Relaxed structures from a DFT study of an O vacancy near the interface of SiO2 on 4H-SiC(1-100)

They can include metastable forms and reference structures, such as a clean host or a free molecule. Learned potentials proposed many of the starting structures, and made any amorphous part.

A periodic cell (C80H4O68Si112), relaxed in r2SCAN:
264
Lattice="12.3112 0 0 0 10.0772 0 -0.1149 0.7693 25.09" pbc="T T T"
Si 7.601 5.131 0.238
Si 4.506 5.255 0.188
C 1.46 7.158 0.225
C 4.566 7.16 0.198
H 3.023 10 0.169
Si 10.709 5.125 0.339
Si 1.458 5.27 0.31
C 7.697 7.04 0.274
C 10.687 7.015 0.331
Si 6.071 2.663 1.139
Si 3.005 2.761 1.13
C 6.046 4.546 1.081
Si 3.028 7.742 1.132
Si 6.114 7.743 1.097
Si 12.244 7.74 1.147
Si 12.276 2.635 1.157
Si 9.168 2.683 1.241
C 9.138 4.525 1.164
C 12.27 4.521 1.163
C 3.007 4.652 1.193
Si 9.18 7.737 1.209
C 3.021 9.612 1.198
C 6.146 9.629 1.168
C 9.174 9.636 1.184
C 12.216 9.62 1.19
Si 1.481 0.178 2.038
Si 4.573 0.184 2.022
C 1.505 2.072 2.036
C 4.528 2.081 2.014
Si 7.644 0.171 2.091
Si 10.706 0.17 2.096
C 7.614 2.067 2.073
C 10.73 2.064 2.079
Si 6.089 5.2 2.892
Si 9.17 5.2 2.934
Si 12.263 5.189 2.941
C 3.03 7.125 2.926
C 6.124 7.099 2.889
C 12.261 7.09 2.923
Si 3.027 5.237 2.951
C 9.195 7.097 2.963
Si 1.498 2.697 3.817
Si 4.555 2.698 3.801
Si 7.637 2.695 3.831
Si 10.732 2.693 3.838
C 1.492 4.587 3.843
C 4.566 4.588 3.818
C 7.631 4.583 3.815
C 10.719 4.581 3.828
Si 1.493 7.736 3.816
Si 4.582 7.74 3.794
Si 7.649 7.725 3.821
Si 10.736 7.723 3.836
C 1.486 9.625 3.82
C 4.58 9.629 3.808
C 7.656 9.613 3.851
C 10.726 9.611 3.855
Si 3.035 0.176 4.696
Si 6.111 0.179 4.706
Si 9.193 0.175 4.732
Si 12.271 0.178 4.72
C 3.029 2.073 4.705
C 6.099 2.073 4.697
C 9.189 2.072 4.721
C 12.271 2.075 4.717
Si 1.498 5.223 5.616
Si 4.58 5.223 5.589
Si 7.653 5.222 5.593
Si 10.734 5.221 5.602
C 1.503 7.117 5.607
C 4.589 7.119 5.584
C 7.664 7.114 5.601
C 10.744 7.112 5.614
Si 3.037 2.704 6.473
Si 6.117 2.704 6.461
Si 9.204 2.705 6.493
Si 12.273 2.706 6.487
C 3.046 4.595 6.502
C 6.114 4.591 6.475
C 9.2 4.594 6.491
C 12.266 4.595 6.506
Si 3.053 7.741 6.482
Si 6.129 7.744 6.476
Si 9.206 7.743 6.492
Si 12.278 7.742 6.502
C 3.043 9.629 6.478
C 6.126 9.631 6.481
C 9.21 9.631 6.505
C 12.28 9.63 6.497
C 4.583 2.08 7.335
C 1.494 2.082 7.366
C 7.659 2.083 7.358
C 10.748 2.091 7.4
Si 1.508 10.264 7.37
Si 4.586 10.262 7.351
Si 7.668 10.266 7.367
Si 10.752 10.269 7.39
Si 6.126 5.23 8.24
C 6.149 7.122 8.25
Si 3.059 5.228 8.286
Si 9.212 5.234 8.269
Si 12.268 5.231 8.285
C -0.029 7.124 8.291
C 3.068 7.122 8.275
C 9.218 7.127 8.274
Si 1.496 2.706 9.133
Si 4.598 2.714 9.086
Si 7.667 2.718 9.123
C 7.66 4.605 9.111
Si 4.63 7.741 9.145
C 1.517 9.637 9.15
C 4.604 9.625 9.121
C 7.686 9.643 9.14
Si 10.76 2.723 9.185
C 1.498 4.596 9.157
C 4.615 4.603 9.179
C 10.735 4.614 9.217
Si 1.523 7.75 9.153
Si 7.681 7.757 9.152
Si 10.742 7.758 9.181
C 10.77 9.647 9.171
C 3.061 2.059 9.928
C 6.116 2.085 9.969
C 9.204 2.092 10.019
Si 3.073 10.238 10.006
Si 6.136 10.276 9.99
Si 9.228 10.287 10.026
C -0.004 2.108 10.114
Si 0 10.281 10.071
Si 1.504 5.247 10.921
Si 7.66 5.25 10.858
C 1.537 7.137 10.935
C 4.683 7.129 10.939
C 7.696 7.148 10.943
Si 4.664 5.236 10.993
Si 10.735 5.273 11.02
C 10.734 7.166 10.993
Si 3.059 2.719 11.626
Si 6.082 2.702 11.721
Si 9.227 2.708 11.785
C 3.052 4.604 11.757
C 9.141 4.584 11.784
Si 3.127 7.713 11.777
Si -0.006 7.777 11.809
Si 6.194 7.819 11.841
C 3.101 9.584 11.791
C 6.158 9.692 11.758
C 9.243 9.71 11.81
Si 0.007 2.771 11.931
C 6.223 4.574 11.888
C -0.026 4.664 11.93
Si 9.199 7.834 11.86
C 0.026 9.641 11.865
C 4.538 2.108 12.61
C 7.627 2.144 12.619
Si 7.675 10.363 12.634
C 1.638 2.078 12.666
C 10.752 2.098 12.707
Si 1.61 10.254 12.685
Si 4.617 10.294 12.655
Si 10.797 10.304 12.725
O 8.727 4.958 13.162
O 3.291 6.942 13.232
O -0.058 7.118 13.317
Si 3.011 5.35 13.463
O 6.421 7.529 13.483
O 9.009 7.596 13.498
Si 7.189 4.459 13.561
Si 0.105 5.518 13.608
H 10.673 2.466 13.739
O 7.345 2.838 13.89
O 2.155 2.543 13.975
H 4.661 9.829 14.056
Si 3.804 2.793 14.156
O 1.581 5.266 14.208
O 1.839 9.822 14.234
O 7.651 9.785 14.156
O 4.031 4.427 14.343
Si 7.704 8.162 14.312
O 10.921 9.77 14.266
O 11.4 5.069 14.788
O 6.755 5.095 14.957
O 4.29 2.113 15.519
O 3.031 7.853 15.69
Si 1.973 9.079 15.661
Si 11.406 9.385 15.746
O 7.781 7.998 15.924
O 0.459 8.547 15.923
Si 11.322 4.778 16.37
O 11.641 0.703 16.544
Si 6.197 5.195 16.474
O 5.213 6.473 16.487
O 10.263 8.562 16.49
O 10.902 3.203 16.568
O 2.431 10.14 16.81
Si 4.129 7.587 16.872
Si 4.247 2.832 16.972
O 10.156 5.654 17.033
O 2.897 3.73 17.084
O 5.487 3.856 17.054
O 0.459 4.951 17.111
Si 8.774 8.577 17.091
O 4.778 9.065 17.191
Si 11.653 2.036 17.369
O 7.494 5.355 17.404
O 8.52 10.199 17.506
Si 3.711 10.133 17.848
O 0.756 2.51 17.938
Si 1.521 3.968 17.864
O 4.262 1.582 18.013
Si 8.883 5.837 18.028
O 3.28 7.116 18.161
O 8.756 7.453 18.273
Si 9.062 0.951 18.795
O 10.752 1.726 18.784
O 8.275 2.27 19.317
O 9.163 4.846 19.295
O 3.259 9.508 19.27
O 1.87 4.463 19.355
Si 3.075 7.895 19.587
O 9.473 9.819 19.722
O 1.518 7.695 19.993
Si 8.785 3.588 20.252
Si 11.341 2.067 20.491
O 11.307 8.003 20.569
O 0.333 2.942 20.719
O 4.052 7.278 20.671
Si 1.23 4.322 20.835
Si 10.473 9.347 20.896
O 10.097 2.936 20.969
Si 0.39 7.274 21.044
Si 5.71 7.702 20.986
O 0.302 5.636 21.095
O 11.476 10.651 21.055
O 6.375 6.155 21.355
O 7.916 4.123 21.48
O 2.385 4.078 21.956
O 9.417 9.157 22.07
Si 7.586 5.579 22.196
O 8.911 6.579 22.217
O 0.667 7.845 22.515
O 5.409 8.073 22.622
Si 9.137 7.942 23.076
O 2.913 8.986 23.147
Si 2.724 4.476 23.5
Si 1.391 8.757 23.624
Si 4.464 8.838 23.611
O 0.7 10.254 23.657
O 4.991 10.405 23.714
O 7.358 5.349 23.799
O 4.073 5.371 23.777
O 7.634 0.908 23.865
O 10.473 0.866 23.893
O 1.436 5.391 23.903
H 10.607 5.465 24.016
O 10.497 8.057 23.987
O 7.836 8.277 23.994
Si 6.148 1.071 24.548
Si 11.962 1.015 24.568
Si 9.049 1.199 24.611
O 2.824 3.226 24.575
O -0.104 2.635 24.764
O 5.915 2.683 24.757
O 9.077 2.821 24.828

A periodic cell (C80H4O68Si112), relaxed in r2SCAN:
264
Lattice="12.3112 0 0 0 10.0772 0 -0.1149 0.7693 25.09" pbc="T T T"
H 3.031 9.999 0.17
Si 7.608 5.117 0.263
Si 10.73 5.114 0.305
Si 4.564 5.233 0.342
Si 1.553 5.301 0.254
C 7.674 7.035 0.274
C 10.658 6.999 0.281
C 4.57 7.147 0.278
C 1.474 7.191 0.251
Si 3.025 2.79 1.031
Si 6.086 2.641 1.135
Si 12.299 2.647 1.134
C 0.008 4.531 1.095
Si 6.119 7.734 1.149
Si 12.234 7.75 1.11
Si 9.188 2.678 1.237
C 6.106 4.536 1.174
C 9.162 4.52 1.155
C 3.023 4.667 1.24
Si 9.18 7.731 1.192
Si 3.027 7.752 1.173
C 3.036 9.618 1.203
C 6.158 9.614 1.176
C 9.188 9.629 1.182
C 12.221 9.63 1.181
Si 1.49 0.192 2.027
Si 4.582 0.195 2.021
C 1.529 2.081 2
C 4.535 2.086 1.994
Si 7.66 0.166 2.092
Si 10.721 0.175 2.092
C 7.635 2.057 2.07
C 10.75 2.071 2.073
Si 6.121 5.191 2.944
Si 9.186 5.197 2.929
Si 12.285 5.192 2.902
C 6.13 7.093 2.927
C 12.253 7.094 2.895
Si 3.031 5.239 2.976
C 3.032 7.13 2.954
C 9.192 7.094 2.951
Si 1.512 2.699 3.791
Si 4.56 2.699 3.786
Si 7.652 2.69 3.831
Si 10.746 2.695 3.83
C 1.493 4.589 3.844
C 4.576 4.588 3.839
C 7.662 4.578 3.841
C 10.741 4.582 3.809
Si 1.486 7.742 3.81
Si 4.584 7.743 3.813
Si 7.658 7.724 3.832
Si 10.737 7.722 3.823
C 1.489 9.63 3.813
C 4.588 9.632 3.81
C 7.666 9.611 3.855
C 10.733 9.611 3.851
Si 3.039 0.179 4.691
Si 6.118 0.18 4.706
Si 9.204 0.174 4.732
Si 12.277 0.18 4.715
C 3.035 2.074 4.696
C 6.106 2.073 4.691
C 9.204 2.07 4.72
C 12.284 2.076 4.708
Si 1.496 5.222 5.614
Si 4.584 5.22 5.601
Si 7.669 5.218 5.607
Si 10.745 5.22 5.591
C 1.497 7.117 5.603
C 4.59 7.118 5.598
C 7.672 7.111 5.61
C 10.746 7.111 5.605
Si 3.039 2.704 6.466
Si 6.122 2.702 6.457
Si 9.212 2.703 6.491
Si 12.28 2.704 6.48
C 3.045 4.594 6.504
C 6.122 4.589 6.481
C 9.216 4.592 6.495
C 12.268 4.593 6.507
Si 3.049 7.74 6.482
Si 6.133 7.742 6.48
Si 9.212 7.741 6.493
Si 12.278 7.741 6.499
C -0.029 9.629 6.496
C 3.044 9.629 6.477
C 6.13 9.63 6.483
C 9.216 9.629 6.506
C 4.586 2.079 7.331
Si 4.587 10.26 7.349
C 1.498 2.08 7.364
C 7.664 2.081 7.356
C 10.755 2.088 7.398
Si 1.509 10.263 7.369
Si 7.672 10.264 7.365
Si 10.756 10.267 7.39
Si 6.128 5.226 8.243
Si 3.056 5.225 8.286
Si 9.219 5.231 8.27
Si 12.268 5.228 8.285
C -0.031 7.122 8.291
C 3.063 7.12 8.275
C 6.15 7.119 8.254
C 9.22 7.124 8.276
Si 1.496 2.703 9.131
Si 4.597 2.71 9.082
Si 7.668 2.714 9.12
C 7.663 4.601 9.112
Si 4.626 7.737 9.142
C 4.601 9.621 9.122
C 7.686 9.639 9.142
Si 10.761 2.719 9.183
C 1.496 4.592 9.161
C 4.613 4.599 9.179
C 10.737 4.61 9.223
Si 1.52 7.747 9.155
Si 7.682 7.753 9.151
Si 10.742 7.754 9.182
C 1.514 9.634 9.154
C 10.771 9.643 9.174
C 3.061 2.054 9.928
C 6.114 2.08 9.967
C 9.204 2.088 10.018
Si 3.07 10.234 10.01
Si 6.134 10.272 9.988
Si 9.227 10.283 10.028
C -0.005 2.105 10.114
Si -0.003 10.278 10.075
Si 1.499 5.243 10.924
Si 7.658 5.245 10.857
C 1.532 7.133 10.939
C 4.676 7.123 10.935
C 7.693 7.143 10.942
Si 4.659 5.231 10.991
Si 10.733 5.269 11.024
C 10.731 7.162 10.997
Si 3.055 2.713 11.624
Si 6.077 2.693 11.719
Si 9.223 2.703 11.784
C 3.049 4.597 11.76
C 9.136 4.579 11.787
Si 3.123 7.706 11.778
Si -0.011 7.773 11.814
Si 6.186 7.812 11.831
C 3.093 9.579 11.802
C 6.152 9.685 11.757
C 9.239 9.704 11.814
Si 0.001 2.768 11.927
C 6.219 4.566 11.885
C -0.031 4.662 11.939
Si 9.194 7.828 11.86
C 0.018 9.637 11.876
C 4.531 2.102 12.616
C 7.622 2.134 12.618
Si 7.669 10.354 12.635
C 1.628 2.075 12.66
C 10.747 2.096 12.707
Si 1.6 10.254 12.695
Si 4.612 10.287 12.658
Si 10.789 10.303 12.732
O 8.72 4.948 13.168
O 3.295 6.931 13.231
O 12.249 7.118 13.325
Si 3.006 5.342 13.464
O 6.402 7.513 13.473
O 8.996 7.586 13.499
Si 7.181 4.445 13.552
Si 0.1 5.518 13.619
H 10.669 2.469 13.737
O 7.339 2.826 13.89
O 2.136 2.55 13.967
H 4.66 9.823 14.06
Si 3.784 2.785 14.158
O 1.578 5.268 14.215
O 7.638 9.769 14.157
Si 7.681 8.144 14.301
O 10.9 9.793 14.285
O 1.812 9.85 14.26
O 4.018 4.417 14.356
O 11.4 5.083 14.81
O 6.73 5.072 14.949
O 4.226 2.092 15.531
O 2.969 7.844 15.657
Si 1.927 9.084 15.674
Si 11.344 9.383 15.77
O 7.726 7.958 15.912
O 0.411 8.569 15.946
Si 11.298 4.763 16.384
Si 6.14 5.161 16.448
O 10.859 3.19 16.543
O 5.139 6.426 16.451
O 10.199 8.524 16.476
O 11.515 0.668 16.636
Si 4.067 7.55 16.822
O 2.412 10.091 16.868
Si 4.195 2.797 16.99
O 5.43 3.831 17.049
O 10.11 5.627 17.041
Si 8.713 8.541 17.079
O 2.835 3.66 17.172
O 0.416 4.912 17.164
O 4.767 9.004 17.155
Si 11.551 2.034 17.409
O 7.42 5.343 17.399
O 8.415 10.152 17.499
Si 3.732 10.085 17.85
Si 1.452 3.914 17.949
O 4.282 1.53 18.011
O 0.662 2.464 17.982
Si 8.824 5.799 18.013
O 3.196 7.104 18.114
O 8.681 7.419 18.271
Si 8.946 0.937 18.775
O 10.561 1.792 18.788
O 8.073 2.223 19.273
O 9.064 4.781 19.27
O 3.405 9.442 19.304
O 1.789 4.404 19.44
Si 3.24 7.825 19.576
O 9.425 9.807 19.688
Si 8.531 3.567 20.216
O 4.539 7.2 20.302
O 1.797 7.642 20.27
Si 11.07 2.129 20.52
O 11.437 8.117 20.497
O -0.032 3.109 20.613
Si 1.069 4.302 20.908
Si 10.455 9.356 20.866
O 9.748 2.863 21.044
O 11.342 0.651 21.07
O 0.252 5.711 21.109
Si 0.454 7.323 21.102
O 7.529 4.22 21.295
Si 4.938 6.42 21.709
O 3.669 5.408 21.853
O 8.474 6.67 22.04
O 9.368 9.086 21.999
O 1.948 3.783 22.131
Si 7.207 5.592 22.203
O 0.577 7.926 22.58
O 5.151 7.717 22.678
Si 8.94 7.917 23.013
Si 2.94 4.628 23.245
O 2.921 8.974 23.171
O 5.149 10.219 23.643
Si 4.441 8.735 23.687
Si 1.394 8.786 23.664
O 0.744 10.296 23.672
O 7.346 5.31 23.819
O 1.76 5.665 23.808
O 10.492 0.834 23.885
O 7.677 0.891 23.852
O 10.304 7.959 23.929
O 4.376 5.239 24.022
H 10.594 5.436 23.985
O 7.664 8.275 23.968
Si 6.188 1.01 24.544
O 2.856 3.36 24.487
Si 11.978 1.037 24.562
Si 9.079 1.191 24.612
O 12.189 2.653 24.745
O 5.931 2.621 24.756
O 9.102 2.812 24.823

A periodic cell (C80H4O68Si112, charge +1, net moment 1 μB), relaxed in r2SCAN:
264
Lattice="12.3112 0 0 0 10.0772 0 -0.1149 0.7693 25.09" pbc="T T T"
Si 4.494 5.245 0.194
C 1.452 7.151 0.224
C 4.558 7.157 0.198
H 3.008 10 0.171
Si 7.595 5.12 0.258
Si 10.701 5.118 0.343
Si 1.446 5.262 0.312
C 7.687 7.029 0.272
C 10.679 7.008 0.334
Si 6.062 2.654 1.144
Si 2.998 2.753 1.131
C 6.035 4.539 1.079
Si 3.012 7.737 1.143
Si 6.112 7.738 1.107
Si 12.267 2.626 1.156
Si 9.161 2.672 1.241
C 9.131 4.515 1.164
C 12.261 4.514 1.16
C 2.998 4.646 1.189
Si 9.173 7.732 1.212
Si 12.235 7.735 1.153
C 3.013 9.605 1.196
C 6.137 9.623 1.168
C 9.165 9.628 1.182
C 12.207 9.613 1.187
Si 1.471 0.172 2.042
Si 4.563 0.178 2.027
C 1.497 2.065 2.031
C 4.52 2.073 2.012
Si 7.637 0.165 2.095
Si 10.699 0.163 2.099
C 7.606 2.06 2.071
C 10.722 2.056 2.076
Si 6.08 5.192 2.898
Si 9.163 5.193 2.939
Si 12.255 5.182 2.944
C 3.022 7.117 2.926
C 6.115 7.091 2.888
C 12.253 7.083 2.922
Si 3.018 5.229 2.954
C 9.185 7.089 2.959
Si 1.49 2.69 3.818
Si 4.546 2.69 3.805
Si 7.629 2.687 3.834
Si 10.724 2.686 3.84
C 1.484 4.579 3.841
C 4.557 4.58 3.817
C 7.623 4.575 3.814
C 10.711 4.573 3.826
Si 1.483 7.73 3.82
Si 4.573 7.734 3.798
Si 7.641 7.718 3.825
Si 10.727 7.716 3.837
C 1.478 9.617 3.818
C 4.572 9.622 3.807
C 7.648 9.606 3.85
C 10.717 9.604 3.854
Si 3.026 0.169 4.698
Si 6.103 0.172 4.709
Si 9.185 0.167 4.734
Si 12.262 0.171 4.722
C 3.021 2.065 4.703
C 6.09 2.065 4.695
C 9.181 2.065 4.719
C 12.263 2.067 4.715
Si 1.49 5.215 5.617
Si 4.572 5.215 5.592
Si 7.645 5.214 5.596
Si 10.726 5.214 5.604
C 1.495 7.109 5.605
C 4.581 7.111 5.582
C 7.656 7.106 5.599
C 10.736 7.104 5.611
Si 3.029 2.697 6.475
Si 6.11 2.696 6.463
Si 9.196 2.697 6.494
Si 12.265 2.698 6.487
C 3.038 4.587 6.5
C 6.106 4.583 6.473
C 9.193 4.586 6.489
C 12.258 4.587 6.504
Si 3.045 7.733 6.483
Si 6.121 7.736 6.477
Si 9.198 7.735 6.493
Si 12.27 7.734 6.502
C 3.035 9.621 6.477
C 6.119 9.623 6.48
C 9.203 9.623 6.504
C 12.272 9.622 6.495
C 4.575 2.072 7.333
C 1.486 2.074 7.364
C 7.651 2.075 7.357
C 10.74 2.083 7.398
Si 1.5 10.257 7.37
Si 4.579 10.254 7.352
Si 7.66 10.258 7.367
Si 10.745 10.261 7.39
Si 6.118 5.222 8.241
C 6.142 7.114 8.248
Si 3.051 5.22 8.286
Si 9.205 5.226 8.269
Si 12.261 5.223 8.285
C -0.036 7.116 8.288
C 3.06 7.114 8.273
C 9.21 7.119 8.272
Si 1.489 2.698 9.132
Si 4.59 2.705 9.086
Si 7.66 2.71 9.123
C 7.653 4.597 9.109
Si 4.623 7.733 9.144
C 1.509 9.628 9.149
C 4.597 9.616 9.12
C 7.678 9.634 9.14
Si 10.752 2.715 9.185
C 1.491 4.587 9.156
C 4.607 4.595 9.178
C 10.728 4.606 9.215
Si 1.516 7.742 9.152
Si 7.674 7.749 9.15
Si 10.736 7.75 9.178
C 10.763 9.638 9.169
C 3.053 2.05 9.927
C 6.108 2.076 9.968
C 9.196 2.084 10.018
Si 3.066 10.23 10.005
Si 6.129 10.268 9.989
Si 9.22 10.279 10.025
C -0.011 2.1 10.113
Si -0.008 10.273 10.069
Si 1.497 5.239 10.919
Si 7.654 5.242 10.857
C 1.531 7.128 10.933
C 4.676 7.12 10.937
C 7.689 7.14 10.941
Si 4.657 5.228 10.991
Si 10.729 5.265 11.018
C 10.729 7.158 10.99
Si 3.052 2.71 11.623
Si 6.075 2.693 11.72
Si 9.22 2.7 11.784
C 3.046 4.594 11.756
C 9.135 4.576 11.782
Si 3.121 7.703 11.774
Si -0.012 7.769 11.806
Si 6.187 7.81 11.837
C 3.093 9.575 11.791
C 6.151 9.683 11.758
C 9.236 9.701 11.809
Si -0.001 2.764 11.928
C 6.217 4.566 11.887
C -0.033 4.656 11.928
Si 9.194 7.825 11.855
C 0.019 9.633 11.864
C 4.531 2.099 12.609
C 7.62 2.136 12.619
Si 7.668 10.356 12.632
C 1.63 2.072 12.664
C 10.745 2.089 12.707
Si 1.603 10.25 12.678
Si 4.61 10.285 12.652
Si 10.79 10.296 12.72
O 8.722 4.949 13.162
O 3.285 6.93 13.23
O 12.248 7.111 13.317
Si 3.004 5.339 13.459
O 6.414 7.518 13.483
O 9.007 7.586 13.495
Si 7.184 4.449 13.553
Si 0.101 5.511 13.602
H 10.665 2.459 13.738
O 7.338 2.829 13.891
O 2.145 2.535 13.974
H 4.654 9.82 14.055
Si 3.794 2.783 14.152
O 1.575 5.258 14.21
O 1.83 9.832 14.236
O 7.646 9.776 14.156
Si 7.7 8.152 14.3
O 10.915 9.758 14.265
O 4.022 4.417 14.35
O 11.395 5.063 14.786
O 6.754 5.087 14.955
O 4.272 2.097 15.521
Si 1.97 9.071 15.643
O 3.043 7.855 15.66
Si 11.412 9.371 15.736
O 7.784 7.988 15.917
O 0.464 8.53 15.921
Si 11.323 4.772 16.364
O 11.651 0.689 16.539
Si 6.198 5.17 16.465
O 5.206 6.445 16.509
O 10.278 8.546 16.499
O 10.901 3.197 16.574
Si 4.121 7.567 16.841
O 2.432 10.107 16.822
Si 4.248 2.816 16.968
O 10.158 5.65 17.036
O 2.907 3.721 17.108
O 5.495 3.831 17.056
O 0.46 4.943 17.11
Si 8.782 8.571 17.07
O 4.786 9.028 17.216
Si 11.663 2.026 17.355
O 7.485 5.347 17.41
O 8.531 10.193 17.494
Si 3.717 10.117 17.837
O 0.759 2.5 17.941
Si 1.52 3.962 17.865
O 4.271 1.559 18.012
Si 8.88 5.837 18.014
O 3.235 7.102 18.122
O 8.734 7.455 18.27
Si 9.083 0.955 18.77
O 10.759 1.705 18.776
O 8.284 2.272 19.29
O 9.151 4.863 19.301
O 3.289 9.479 19.28
O 1.856 4.468 19.359
Si 3.017 7.88 19.526
O 9.438 9.828 19.733
O 1.503 7.678 20.012
Si 8.795 3.581 20.227
Si 11.343 2.054 20.487
O 4.036 7.206 20.584
O 11.284 7.998 20.567
O 0.338 2.922 20.723
Si 1.217 4.314 20.837
Si 10.449 9.344 20.894
O 10.103 2.938 20.951
O 0.278 5.623 21.095
Si 0.355 7.258 21.055
Si 5.541 7.478 21.149
O 11.459 10.639 21.056
O 6.386 6.108 21.372
O 7.916 4.103 21.466
O 2.384 4.09 21.95
O 9.381 9.136 22.057
Si 7.637 5.528 22.224
O 8.905 6.571 22.197
O 0.647 7.836 22.516
O 5.366 8.115 22.612
Si 9.131 7.932 23.083
O 2.896 8.961 23.127
Si 2.713 4.476 23.502
Si 1.368 8.748 23.631
Si 4.42 8.866 23.662
O 0.692 10.248 23.652
O 4.989 10.403 23.707
O 7.352 5.336 23.803
O 4.063 5.389 23.761
O 7.627 0.89 23.863
O 10.464 0.857 23.886
O 1.425 5.39 23.9
H 10.594 5.467 24.014
O 10.482 8.056 23.987
O 7.802 8.233 23.971
Si 11.952 1.01 24.568
Si 6.148 1.07 24.559
Si 9.043 1.191 24.613
O 2.828 3.227 24.569
O -0.112 2.63 24.758
O 5.911 2.679 24.753
O 9.063 2.813 24.823
